Relaxed structures: LaGaTe3

Sheets with different numbers of (0001) layers were taken from layered LaGaTe3, stacked as in the bulk. Indices refer to the conventional cell of the ordered crystal (P3m1). Each sheet stands free in vacuum, and its atoms and in-plane lattice relaxed.

LaGaTe3 (P3m1), relaxed in PBE+D3(BJ) (Quantum ESPRESSO):
{"group": "P3m1", "cell": {"a": 4.413, "c": 10.197}, "sites": [["Ga", "1a", 0, 0, 0.6187], ["La", "1b", "1/3", "2/3", 0.1691], ["Te", "1a", 0, 0, 0.3622], ["Te", "1b", "1/3", "2/3", 0.7242], ["Te", "1c", "2/3", "1/3", 0.9934]]}

LaGaTe3 (P3m1), relaxed in RPBE+D3 (VASP):
{"group": "P3m1", "cell": {"a": 4.459, "c": 10.505}, "sites": [["Ga", "1a", 0, 0, 0.6111], ["La", "1b", "1/3", "2/3", 0.1738], ["Te", "1a", 0, 0, 0.3627], ["Te", "1b", "1/3", "2/3", 0.7144], ["Te", "1c", "2/3", "1/3", 0.0056]]}

LaGaTe3 (P3m1), relaxed in vdW-DF2 (SIESTA):
{"group": "P3m1", "cell": {"a": 4.677, "c": 10.742}, "sites": [["Ga", "1a", 0, 0, 0.6121], ["La", "1b", "1/3", "2/3", 0.1726], ["Te", "1a", 0, 0, 0.3563], ["Te", "1b", "1/3", "2/3", 0.7175], ["Te", "1c", "2/3", "1/3", 0.0091]]}

A sheet of LaGaTe3 (P3m1), 1 layer, relaxed in PBE+D3(BJ) (Quantum ESPRESSO):
5
Lattice="4.3965 0 0 -2.1982 3.8075 0 0 0 20.4451" pbc="T T F"
Te 2.198 1.269 6.498
La 0 2.538 8.249
Te 0 0 10.29
Ga 0 0 12.859
Te 0 2.538 13.965

A sheet of LaGaTe3 (P3m1), 1 layer, relaxed in RPBE+D3 (VASP):
5
Lattice="4.4561 0 0 -2.2281 3.8591 0 0 0 20.4451" pbc="T T F"
Te 2.228 1.286 6.511
La 0 2.573 8.245
Te 0 0 10.28
Ga 0 0 12.859
Te 0 2.573 13.967

A sheet of LaGaTe3 (P3m1), 1 layer, relaxed in vdW-DF2 (SIESTA):
5
Lattice="4.6442 0 0 -2.3221 4.022 0 0 0 20.4451" pbc="T T F"
Te 2.322 1.341 6.464
La 0 2.681 8.183
Te 0 0 10.222
Ga 0 0 12.918
Te 0 2.681 14.075
